Relaxed structures from a DFT study of the Si adatom on Si-terminated C40 NbSi2(10-10)

They can include metastable forms and reference structures, such as a clean host or a free molecule. Learned potentials proposed many of the starting structures, and made any amorphous part.

A slab (Nb24Si61), relaxed in r2SCAN with the first 36 atoms held:
85
Lattice="9.5885 -6.5819 0 9.5885 6.5819 0 0 0 24" pbc="T T F"
Si 2.397 1.097 6.5
Si 7.191 1.097 6.5
Si 11.986 1.097 6.5
Si 16.78 1.097 6.5
Si 6.051 -3.291 7.158
Si 10.846 -3.291 7.158
Si 3.537 -1.097 7.158
Si 8.331 -1.097 7.158
Si 13.125 -1.097 7.158
Si 6.051 3.291 7.158
Si 10.846 3.291 7.158
Si 8.331 5.485 7.158
Nb 9.588 -5.485 7.816
Nb 4.794 1.097 7.816
Nb 9.588 1.097 7.816
Nb 14.383 1.097 7.816
Si 8.331 -3.291 8.474
Si 13.125 -3.291 8.474
Si 6.051 -1.097 8.474
Si 10.846 -1.097 8.474
Si 15.64 -1.097 8.474
Si 8.331 3.291 8.474
Si 13.125 3.291 8.474
Si 10.846 5.485 8.474
Si 2.397 1.097 9.132
Si 7.191 1.097 9.132
Si 11.986 1.097 9.132
Si 16.78 1.097 9.132
Nb 5.993 -3.291 9.892
Nb 10.787 -3.291 9.892
Nb 3.596 -1.097 9.892
Nb 8.39 -1.097 9.892
Nb 13.184 -1.097 9.892
Nb 5.993 3.291 9.892
Nb 10.787 3.291 9.892
Nb 8.39 5.485 9.892
Si 9.588 -5.486 10.532
Si 4.803 1.095 10.546
Si 9.588 1.099 10.56
Si 14.383 1.098 10.55
Si 8.441 -3.285 11.326
Si 13.252 -3.284 11.325
Si 5.936 -1.115 11.333
Si 10.731 -1.107 11.333
Si 15.525 -1.107 11.33
Si 8.454 3.298 11.336
Si 13.246 3.291 11.334
Si 10.728 5.464 11.336
Nb 2.397 1.097 11.919
Nb 7.18 1.102 11.949
Nb 16.776 1.099 11.935
Nb 11.979 1.102 11.961
Si 3.641 -1.1 12.625
Si 8.438 -1.099 12.623
Si 13.241 -1.1 12.63
Si 8.435 5.487 12.626
Si 10.746 -3.306 12.665
Si 5.947 -3.294 12.759
Si 5.96 3.297 12.76
Si 10.735 3.282 12.766
Si 9.576 -5.488 13.056
Si 4.777 1.117 13.112
Si 9.576 1.081 13.144
Si 14.377 1.11 13.114
Nb 8.446 -3.313 14.044
Nb 5.984 -1.019 14.02
Nb 15.603 -1.012 14.021
Nb 8.38 3.249 14.041
Nb 13.17 3.246 14.039
Nb 10.781 5.569 14.044
Nb 13.137 -3.303 14.065
Nb 10.788 -1.129 14.082
Si 2.412 1.094 14.613
Si 11.9 1.116 14.729
Si 16.758 1.149 14.729
Si 7.109 1.153 14.698
Si 3.634 -1.071 15.333
Si 8.358 -0.995 15.304
Si 13.291 -0.96 15.303
Si 8.386 5.509 15.319
Si 9.588 -5.501 15.538
Si 10.78 -3.412 15.547
Si 4.763 1.06 15.635
Si 9.556 1.109 15.627
Si 14.381 1.184 15.581

A slab (Nb24Si61), relaxed in r2SCAN with the first 36 atoms held:
85
Lattice="9.5885 -6.5819 0 9.5885 6.5819 0 0 0 24" pbc="T T F"
Si 2.397 1.097 6.5
Si 7.191 1.097 6.5
Si 11.986 1.097 6.5
Si 16.78 1.097 6.5
Si 6.051 -3.291 7.158
Si 10.846 -3.291 7.158
Si 3.537 -1.097 7.158
Si 8.331 -1.097 7.158
Si 13.125 -1.097 7.158
Si 6.051 3.291 7.158
Si 10.846 3.291 7.158
Si 8.331 5.485 7.158
Nb 9.588 -5.485 7.816
Nb 4.794 1.097 7.816
Nb 9.588 1.097 7.816
Nb 14.383 1.097 7.816
Si 8.331 -3.291 8.474
Si 13.125 -3.291 8.474
Si 6.051 -1.097 8.474
Si 10.846 -1.097 8.474
Si 15.64 -1.097 8.474
Si 8.331 3.291 8.474
Si 13.125 3.291 8.474
Si 10.846 5.485 8.474
Si 2.397 1.097 9.132
Si 7.191 1.097 9.132
Si 11.986 1.097 9.132
Si 16.78 1.097 9.132
Nb 5.993 -3.291 9.892
Nb 10.787 -3.291 9.892
Nb 3.596 -1.097 9.892
Nb 8.39 -1.097 9.892
Nb 13.184 -1.097 9.892
Nb 5.993 3.291 9.892
Nb 10.787 3.291 9.892
Nb 8.39 5.485 9.892
Si 9.598 -5.487 10.546
Si 14.38 1.097 10.547
Si 4.795 1.1 10.552
Si 9.591 1.097 10.552
Si 8.455 -3.284 11.333
Si 13.241 -3.284 11.332
Si 5.941 -1.11 11.327
Si 10.731 -1.113 11.33
Si 15.511 -1.111 11.336
Si 8.451 3.299 11.332
Si 13.242 3.293 11.334
Si 10.735 5.465 11.333
Nb 7.177 1.108 11.947
Nb 16.777 1.098 11.922
Nb 2.386 1.096 11.953
Nb 11.978 1.09 11.962
Si 3.652 -1.098 12.619
Si 8.435 -1.088 12.605
Si 13.243 -1.1 12.644
Si 8.454 5.492 12.61
Si 5.952 -3.297 12.743
Si 10.745 -3.296 12.743
Si 5.934 3.295 12.763
Si 10.747 3.282 12.761
Si 9.569 -5.476 13.122
Si 4.777 1.089 13.126
Si 9.567 1.105 13.126
Si 14.38 1.095 13.11
Nb 8.386 -3.294 14.027
Nb 13.161 -3.333 14.032
Nb 6.019 -1.03 14.026
Nb 10.799 -1.048 14.013
Nb 8.375 3.273 14.022
Nb 13.182 3.252 14.047
Nb 10.8 5.548 14.02
Nb 15.597 -1.029 14.086
Si 16.769 1.137 14.638
Si 2.342 1.132 14.713
Si 7.138 1.149 14.702
Si 11.919 1.121 14.712
Si 3.631 -1.039 15.283
Si 8.434 -1.013 15.289
Si 8.411 5.555 15.296
Si 13.089 -1.089 15.436
Si 9.565 -5.473 15.609
Si 4.777 1.093 15.604
Si 9.571 1.132 15.6
Si 14.431 1.307 15.591
Si 14.832 -0.633 16.853

A slab (Nb24Si61), relaxed in r2SCAN with the first 36 atoms held:
85
Lattice="9.5885 -6.5819 0 9.5885 6.5819 0 0 0 24" pbc="T T F"
Si 2.397 1.097 6.5
Si 7.191 1.097 6.5
Si 11.986 1.097 6.5
Si 16.78 1.097 6.5
Si 6.051 -3.291 7.158
Si 10.846 -3.291 7.158
Si 3.537 -1.097 7.158
Si 8.331 -1.097 7.158
Si 13.125 -1.097 7.158
Si 6.051 3.291 7.158
Si 10.846 3.291 7.158
Si 8.331 5.485 7.158
Nb 9.588 -5.485 7.816
Nb 4.794 1.097 7.816
Nb 9.588 1.097 7.816
Nb 14.383 1.097 7.816
Si 8.331 -3.291 8.474
Si 13.125 -3.291 8.474
Si 6.051 -1.097 8.474
Si 10.846 -1.097 8.474
Si 15.64 -1.097 8.474
Si 8.331 3.291 8.474
Si 13.125 3.291 8.474
Si 10.846 5.485 8.474
Si 2.397 1.097 9.132
Si 7.191 1.097 9.132
Si 11.986 1.097 9.132
Si 16.78 1.097 9.132
Nb 5.993 -3.291 9.892
Nb 10.787 -3.291 9.892
Nb 3.596 -1.097 9.892
Nb 8.39 -1.097 9.892
Nb 13.184 -1.097 9.892
Nb 5.993 3.291 9.892
Nb 10.787 3.291 9.892
Nb 8.39 5.485 9.892
Si 9.6 -5.486 10.562
Si 4.796 1.092 10.551
Si 9.594 1.097 10.551
Si 14.383 1.099 10.551
Si 8.45 -3.284 11.335
Si 13.247 -3.301 11.301
Si 5.935 -1.115 11.338
Si 10.728 -1.118 11.335
Si 15.537 -1.112 11.322
Si 8.458 3.3 11.334
Si 13.244 3.298 11.33
Si 10.736 5.474 11.333
Nb 7.185 1.098 11.937
Nb 11.973 1.104 11.95
Nb 16.766 1.106 11.944
Nb 2.391 1.106 12.02
Si 3.654 -1.099 12.622
Si 8.444 -1.098 12.619
Si 13.238 -1.091 12.587
Si 8.443 5.496 12.608
Si 5.964 3.286 12.737
Si 5.939 -3.296 12.768
Si 10.726 -3.295 12.764
Si 10.742 3.289 12.756
Si 9.557 -5.473 13.13
Si 4.794 1.122 13.1
Si 9.571 1.11 13.125
Si 14.364 1.091 13.127
Nb 8.374 -3.324 14.047
Nb 13.179 -3.283 14.039
Nb 6.007 -1.02 14.045
Nb 10.803 -1.036 14.016
Nb 15.596 -1.05 14.005
Nb 13.161 3.236 14.023
Nb 8.378 3.291 14.033
Nb 10.774 5.555 14.023
Si 7.215 1.13 14.687
Si 11.912 1.141 14.701
Si 16.701 1.132 14.705
Si 2.348 1.089 14.871
Si 3.593 -1.095 15.251
Si 8.436 -1.033 15.31
Si 13.229 -1.002 15.258
Si 8.398 5.561 15.319
Si 9.521 -5.479 15.599
Si 4.91 1.019 15.563
Si 9.584 1.096 15.627
Si 14.363 1.111 15.617
Si 12.963 -4.161 16.624
